Relaxed structures: P-31m Ta2N(0001) on P63/mmc WS2(0001)

1 cell of Ta2N(0001) on 3 of WS2(0001), with [2-1-10] along [1-100]; the film is strained by +3.9% and +3.9% in the plane and −3.9% along its normal. The learned potential PET-MAD placed the film on the substrate, for up to three pairs of terminations. DFT then relaxed up to 6 Å on each side of the interface, with the rest of the substrate held and the rest of the film rigid, and the same atoms of each slab alone.

The interface (9 N, 24 S, 18 Ta and 12 W atoms), relaxed in r2SCAN+rVV10:
63
Lattice="0 5.4861 0 -4.7511 -2.7431 0 0 0 50.4" pbc="T T F"
S -4.75 0.913 7.211
S -1.582 0.913 7.211
S -3.166 3.656 7.211
W -3.168 1.827 8.773
W -0.001 1.827 8.773
W -1.584 4.57 8.773
S -3.167 -1.829 10.335
S -1.584 0.914 10.335
S 0 3.657 10.335
S -1.584 -0.914 13.388
S -3.167 1.829 13.388
S 0 1.829 13.388
W -3.167 -1.829 14.95
W -1.584 0.914 14.95
W 0 3.657 14.95
S -1.584 -0.914 16.511
S -3.167 1.829 16.511
S 0 1.829 16.511
S -3.167 -1.829 19.598
S -1.584 0.914 19.598
S 0 3.657 19.598
W -1.584 -0.914 21.159
W -3.167 1.829 21.159
W 0 1.829 21.159
S -3.167 -1.829 22.721
S -1.584 0.914 22.721
S 0 3.657 22.721
S -1.581 -0.897 25.752
S -3.186 1.846 25.755
S -0.007 1.828 25.752
W -3.156 -1.805 27.299
W -1.611 0.937 27.299
W -0.009 3.646 27.299
S -1.579 -0.893 28.948
S -3.19 1.849 28.942
S -0.01 1.825 28.948
Ta -3.159 -1.805 30.618
Ta -1.626 0.946 30.621
Ta -0.01 3.649 30.618
N -0.018 0.018 31.84
Ta -1.61 -0.899 32.938
Ta -3.176 1.841 32.938
Ta -0.019 1.856 32.938
N -3.185 0.019 34.151
N -1.603 2.761 34.151
Ta -3.187 -1.812 35.359
Ta -1.601 0.933 35.364
Ta -0.017 3.678 35.359
N -0.02 0.019 36.537
Ta -1.611 -0.895 37.708
Ta -3.184 1.847 37.71
Ta -0.019 1.856 37.709
N -3.19 0.022 38.9
N -1.604 2.764 38.9
Ta -3.184 -1.808 40.093
Ta -1.603 0.932 40.092
Ta -0.021 3.676 40.093
N -0.016 0.024 41.276
Ta -1.662 -0.924 42.42
Ta -3.123 1.816 42.424
Ta -0.021 1.926 42.419
N -3.185 0.019 43.273
N -1.604 2.767 43.273

The strained slab of P-31m Ta2N(0001) alone (9 N and 18 Ta atoms), relaxed in r2SCAN+rVV10:
27
Lattice="0 5.4861 0 -4.7511 -2.7431 0 0 0 25.6" pbc="T T F"
Ta -1.67 0.932 6.447
Ta -3.138 -1.718 6.457
Ta -4.728 0.838 6.459
N -0.021 0.021 7.544
Ta -1.602 -0.892 8.734
Ta -0.022 1.847 8.74
Ta -3.194 1.851 8.728
N -3.185 0.025 9.941
N -1.608 2.763 9.944
Ta -3.195 -1.813 11.154
Ta -1.6 0.935 11.161
Ta -0.018 3.691 11.154
N -0.022 0.023 12.341
Ta -1.613 -0.891 13.512
Ta -3.186 1.852 13.514
Ta -0.021 1.861 13.512
N -3.192 0.027 14.704
N -1.606 2.769 14.704
Ta -3.187 -1.804 15.897
Ta -1.605 0.937 15.895
Ta -0.023 3.681 15.897
N -0.018 0.029 17.079
Ta -1.664 -0.92 18.224
Ta -3.125 1.821 18.227
Ta -0.023 1.931 18.222
N -3.187 0.024 19.077
N -1.606 2.772 19.077
